Relaxed structures from a DFT study of these cases:
- H2 adsorbed on methylated amorphous SiO2 (a model of SiOCH), with 2.8 Si-CH3 and 1.4 OH per nm², carrying the product of O-H* + Ru(EtCp)(dmpd) → O-Ru(EtCp)* + Hdmpd
- the reaction Ru(EtCp)* + H2 → RuH* + EtCpH on methylated amorphous SiO2 (a model of SiOCH), with 2.8 Si-CH3 and 1.4 OH per nm², carrying the product of O-H* + Ru(EtCp)(dmpd) → O-Ru(EtCp)* + Hdmpd
- the reaction Ru(EtCp)* + H2 → RuH(EtCp)* + H* (with that H on an atom that held the fragment) on methylated amorphous SiO2 (a model of SiOCH), with 2.8 Si-CH3 and 1.4 OH per nm², carrying the product of O-H* + Ru(EtCp)(dmpd) → O-Ru(EtCp)* + Hdmpd

They can include metastable forms and reference structures, such as a clean host or a free molecule. Learned potentials proposed many of the starting structures, and made any amorphous part.

A slab (C11H28O56RuSi29), relaxed in r2SCAN+rVV10 with the first 34 atoms held:
125
Lattice="12.0481 0 0 -0.1842 12.0409 0 0 0 30" pbc="T T F"
H 6.495 8.504 6
H 1.397 2.37 6.221
H 5.891 4.253 6.189
H 11.44 11.547 6.235
O 0.269 11.591 6.618
O 0.771 2.226 6.933
O 8.161 3.645 7.092
H 10.633 4.226 7.212
Si 6.606 3.958 7.436
Si 6.571 8.685 7.449
Si 0.771 0.764 7.654
O 7.192 10.182 7.744
H 2.94 4.14 7.884
Si 9.444 3.98 8.027
O 5.941 2.668 8.148
O 7.549 7.546 8.092
O 5.076 8.57 8.086
O 2.237 0.405 8.21
O 6.488 5.182 8.481
O 9.145 0.083 8.704
O 11.695 0.874 8.784
O 9.067 5.368 8.81
O 3.884 10.753 8.875
O 9.703 2.679 8.951
Si 7.654 6.183 8.968
Si 7.948 10.878 9.001
Si 3.326 0.06 9.346
Si 10.2 1.178 9.301
Si 4.285 9.267 9.312
O 8.806 9.659 9.647
O 2.968 8.441 9.835
O 6.863 11.426 10.101
O 5.329 9.28 10.562
O 2.308 11.819 10.685
Si 3.018 4.3 9.332
O 3.014 5.896 9.465
O 4.472 1.165 9.662
Si 5.369 2.514 9.672
O 4.387 3.747 9.989
O 1.807 3.612 10.165
O 7.299 6.467 10.512
Si 2.85 7.023 10.579
O 6.532 2.623 10.82
O 10.32 1.084 10.903
Si 9.203 9.478 11.212
O 1.41 6.79 11.293
O 11.726 3.252 11.537
O 10.68 10.027 11.473
O 4.136 7.029 11.581
Si 1.294 3.319 11.676
O 9.018 7.963 11.719
Si 7.095 11.465 11.713
Si 10.464 2.327 11.932
O 9.04 3.154 11.865
Si 7.672 7.089 11.948
Si 4.97 8.397 11.914
Si 7.582 2.41 12.045
Si 1.999 0.301 12.128
O 7.933 0.843 12.069
O 8.173 10.344 12.096
O 1.978 1.937 12.223
O 0.305 11.854 12.315
O 6.408 7.964 12.518
O 1.661 4.578 12.667
O 5.862 11.261 12.739
Si 1.139 6.131 12.756
Si 11.43 10.623 12.774
O 3.973 9.242 12.863
O 7.985 5.946 13.021
O 11.67 6.157 13.34
O 0.304 9.384 13.256
O 2.732 11.614 13.253
O 10.754 1.825 13.421
O 7.09 2.751 13.554
H 9.247 3.884 13.78
O 1.909 7.175 13.754
Si 3.35 10.275 13.944
O 10.395 11.243 13.866
Si 1.121 8.5 14.337
Si 5.972 11.237 14.402
Si 10.356 0.7 14.526
O 9.178 4.299 14.649
Si 8.479 5.775 14.565
H 7.072 9.101 14.69
H 8.277 10.382 14.738
O 6.239 0.715 14.931
O 8.799 1.005 14.862
Si 7.401 1.85 14.922
Si 11.257 6.53 14.91
O 9.665 6.846 14.926
O 2.267 9.5 14.883
O 4.525 10.721 14.937
C 7.27 10.113 15.046
H 3.318 0.958 15.26
H 2.277 3.444 15.352
H 6.224 5.404 15.433
O 0.015 7.904 15.355
H 11.546 4.205 15.712
C 7.068 6.036 15.711
H 6.742 7.077 15.651
O 11.28 0.834 15.821
C 2.908 1.439 16.134
C 11.807 5.205 16.058
H 7.224 10.11 16.139
C 2.359 2.761 16.185
H 0.844 5.275 16.161
C 7.226 2.753 16.509
H 6.273 3.282 16.562
Ru 0.878 1.367 16.67
H 8.038 3.447 16.699
H 7.332 5.83 16.748
H 2.927 10.831 17.023
H 11.374 5.348 17.051
H 7.223 1.995 17.297
C 2.796 0.848 17.438
H 5.163 11.911 17.398
C 1.912 2.992 17.529
C 3.077 11.533 17.844
H 1.415 3.877 17.891
C 4.558 11.558 18.235
C 2.192 1.821 18.291
H 4.901 10.559 18.51
H 2.471 11.183 18.685
H 4.915 0.185 19.081
H 1.924 1.661 19.325

A slab (C11H30O56RuSi29), relaxed in r2SCAN+rVV10 with the first 34 atoms held:
127
Lattice="12.0481 0 0 -0.1842 12.0409 0 0 0 30" pbc="T T F"
H 6.495 8.504 6
H 1.397 2.37 6.221
H 5.891 4.253 6.189
H 11.44 11.547 6.236
O 0.269 11.59 6.618
O 0.771 2.226 6.933
O 8.161 3.645 7.092
H 10.634 4.226 7.212
Si 6.606 3.958 7.436
Si 6.571 8.685 7.449
Si 0.771 0.764 7.654
O 7.192 10.182 7.744
H 2.94 4.14 7.884
Si 9.444 3.98 8.027
O 5.941 2.668 8.148
O 7.549 7.546 8.092
O 5.076 8.57 8.086
O 2.237 0.405 8.21
O 6.488 5.182 8.481
O 9.145 0.083 8.704
O 11.695 0.874 8.784
O 9.067 5.368 8.81
O 3.884 10.753 8.875
O 9.703 2.679 8.951
Si 7.654 6.183 8.968
Si 7.948 10.878 9.001
Si 3.326 0.06 9.347
Si 10.2 1.178 9.301
Si 4.285 9.267 9.312
O 8.806 9.659 9.647
O 2.968 8.441 9.835
O 6.863 11.426 10.101
O 5.329 9.28 10.562
O 2.308 11.819 10.685
Si 3.016 4.3 9.332
O 3.009 5.895 9.465
O 4.472 1.165 9.663
Si 5.367 2.515 9.671
O 4.386 3.747 9.989
O 1.807 3.605 10.161
O 7.303 6.467 10.513
Si 2.849 7.023 10.581
O 6.536 2.621 10.812
O 10.321 1.086 10.904
Si 9.201 9.479 11.213
O 1.41 6.793 11.294
O 11.73 3.255 11.541
O 10.676 10.035 11.479
O 4.14 7.026 11.577
Si 1.301 3.319 11.676
O 9.017 7.965 11.721
Si 7.092 11.463 11.714
Si 10.466 2.334 11.925
O 9.039 3.152 11.872
Si 4.969 8.397 11.915
Si 7.576 2.41 12.043
Si 7.671 7.088 11.951
Si 2.005 0.299 12.131
O 7.929 0.843 12.076
O 8.178 10.351 12.098
O 1.979 1.935 12.221
O 0.308 11.855 12.321
O 6.409 7.966 12.517
O 1.67 4.579 12.659
O 5.858 11.251 12.734
Si 1.14 6.13 12.758
Si 11.439 10.619 12.775
O 3.967 9.235 12.862
O 7.983 5.946 13.024
O 2.734 11.604 13.248
O 11.673 6.148 13.34
O 0.295 9.378 13.265
O 10.761 1.823 13.419
O 7.072 2.759 13.544
H 9.228 3.896 13.768
O 1.91 7.173 13.754
Si 3.347 10.267 13.95
O 10.413 11.254 13.883
Si 1.119 8.491 14.346
Si 5.964 11.23 14.399
Si 10.306 0.704 14.488
O 9.152 4.286 14.648
Si 8.471 5.774 14.572
H 7.069 9.102 14.707
H 8.277 10.377 14.733
O 6.227 0.713 14.91
O 8.777 1.028 14.87
Si 7.359 1.869 14.919
Si 11.258 6.514 14.917
O 9.666 6.836 14.922
O 2.26 9.497 14.884
O 4.527 10.704 14.936
C 7.27 10.118 15.049
H 3.241 0.999 15.195
H 2.357 3.531 15.262
H 6.211 5.424 15.438
O 0.012 7.893 15.358
H 11.535 4.186 15.704
C 7.063 6.044 15.717
H 6.749 7.089 15.665
O 11.216 0.851 15.839
C 2.942 1.544 16.076
C 2.483 2.883 16.119
H 0.843 5.234 16.143
C 11.805 5.183 16.053
H 7.228 10.127 16.142
C 7.175 2.76 16.507
H 6.224 3.292 16.548
H 10.805 1.154 16.68
H 7.988 3.448 16.717
H 7.325 5.83 16.754
Ru 0.921 1.692 16.968
H 2.839 10.971 17.046
H 11.391 5.313 17.055
H 7.149 1.998 17.291
C 2.866 1.016 17.412
H 5.159 11.919 17.354
C 2.215 3.239 17.498
C 3.061 11.682 17.844
H 1.886 4.201 17.859
H 11.665 1.832 18.041
C 4.549 11.609 18.204
C 2.484 2.089 18.297
H 4.833 10.592 18.48
H 2.455 11.398 18.709
H 4.963 0.228 19.043
H 2.379 2.012 19.369
